Relaxed structures: CdSiF6

In CdSiF6, every F atom was replaced by H, Cl or Br. Each began in the structure of CdSiF6, and the atoms and the lattice relaxed within its symmetry.

CdSiF6 (R-3), relaxed in r2SCAN (VASP):
{"group": "R-3", "cell": {"a": 4.979, "c": 13.675}, "sites": [["Cd", "3a", 0, 0, 0], ["F", "18f", 0.0041, 0.2802, 0.4283], ["Si", "3b", 0, 0, 0.5]]}

CdSiF6 (R-3), relaxed in PBEsol (GPAW):
{"group": "R-3", "cell": {"a": 5.049, "c": 13.619}, "sites": [["Cd", "3a", 0, 0, 0], ["F", "18f", 0.0053, 0.7256, 0.5725], ["Si", "3b", 0, 0, 0.5]]}

CdSiF6 (R-3), relaxed in AM05 (VASP):
{"group": "R-3", "cell": {"a": 5.208, "c": 13.615}, "sites": [["Cd", "3a", 0, 0, 0], ["F", "18f", 0.0281, 0.7475, 0.5722], ["Si", "3b", 0, 0, 0.5]]}

CdSiF6 (R-3), relaxed in BEEF-vdW (VASP):
{"group": "R-3", "cell": {"a": 5.156, "c": 13.905}, "sites": [["Cd", "3a", 0, 0, 0], ["F", "18f", 0.0058, 0.7304, 0.5714], ["Si", "3b", 0, 0, 0.5]]}

CdSiF6 (R-3), relaxed in MS2 (VASP):
{"group": "R-3", "cell": {"a": 5.05, "c": 13.648}, "sites": [["Cd", "3a", 0, 0, 0], ["F", "18f", 0.0051, 0.2774, 0.5719], ["Si", "3b", 0, 0, 0.5]]}

CdSiF6 (R-3), relaxed in WC (SIESTA):
{"group": "R-3", "cell": {"a": 4.909, "c": 13.688}, "sites": [["Cd", "3a", 0, 0, 0], ["F", "18f", 0.0219, 0.7256, 0.4277], ["Si", "3b", 0, 0, 0.5]]}

CdSiH6 (R-3), relaxed in PBEsol (GPAW):
{"group": "R-3", "cell": {"a": 4.533, "c": 12.319}, "sites": [["Cd", "3a", 0, 0, 0], ["H", "18f", 0.002, 0.7077, 0.5749], ["Si", "3b", 0, 0, 0.5]]}

CdSiH6 (R-3), relaxed in MS2 (VASP):
{"group": "R-3", "cell": {"a": 4.595, "c": 12.313}, "sites": [["Cd", "3a", 0, 0, 0], ["H", "18f", 0.0126, 0.7224, 0.574], ["Si", "3b", 0, 0, 0.5]]}

CdSiCl6 (R-3), relaxed in r2SCAN (VASP):
{"group": "R-3", "cell": {"a": 6.096, "c": 16.621}, "sites": [["Cd", "3a", 0, 0, 0], ["Cl", "18f", 0.014, 0.3064, 0.4236], ["Si", "3b", 0, 0, 0.5]]}

CdSiCl6 (R-3), relaxed in PBEsol (GPAW):
{"group": "R-3", "cell": {"a": 6.046, "c": 16.461}, "sites": [["Cd", "3a", 0, 0, 0], ["Cl", "18f", 0.016, 0.3102, 0.4231], ["Si", "3b", 0, 0, 0.5]]}

CdSiCl6 (R-3), relaxed in MS2 (VASP):
{"group": "R-3", "cell": {"a": 6.112, "c": 16.575}, "sites": [["Cd", "3a", 0, 0, 0], ["Cl", "18f", 0.0127, 0.7087, 0.4238], ["Si", "3b", 0, 0, 0.5]]}

CdSiBr6 (R-3), relaxed in PBEsol (GPAW):
{"group": "R-3", "cell": {"a": 6.453, "c": 17.555}, "sites": [["Br", "18f", 0.0157, 0.3159, 0.4219], ["Cd", "3a", 0, 0, 0], ["Si", "3b", 0, 0, 0.5]]}

CdSiBr6 (R-3), relaxed in AM05 (VASP):
{"group": "R-3", "cell": {"a": 6.575, "c": 17.607}, "sites": [["Br", "18f", 0.0069, 0.7012, 0.4221], ["Cd", "3a", 0, 0, 0], ["Si", "3b", 0, 0, 0.5]]}

CdSiBr6 (R-3), relaxed in BEEF-vdW (VASP):
{"group": "R-3", "cell": {"a": 6.693, "c": 18.046}, "sites": [["Br", "18f", 0.0105, 0.7041, 0.4228], ["Cd", "3a", 0, 0, 0], ["Si", "3b", 0, 0, 0.5]]}

CdSiBr6 (R-3), relaxed in MS2 (VASP):
{"group": "R-3", "cell": {"a": 6.537, "c": 17.668}, "sites": [["Br", "18f", 0.0103, 0.3081, 0.4225], ["Cd", "3a", 0, 0, 0], ["Si", "3b", 0, 0, 0.5]]}

CdSiBr6 (R-3), relaxed in WC (SIESTA):
{"group": "R-3", "cell": {"a": 6.419, "c": 17.605}, "sites": [["Br", "18f", 0.0091, 0.642, 0.0885], ["Cd", "3a", 0, 0, 0], ["Si", "3b", 0, 0, 0.5]]}
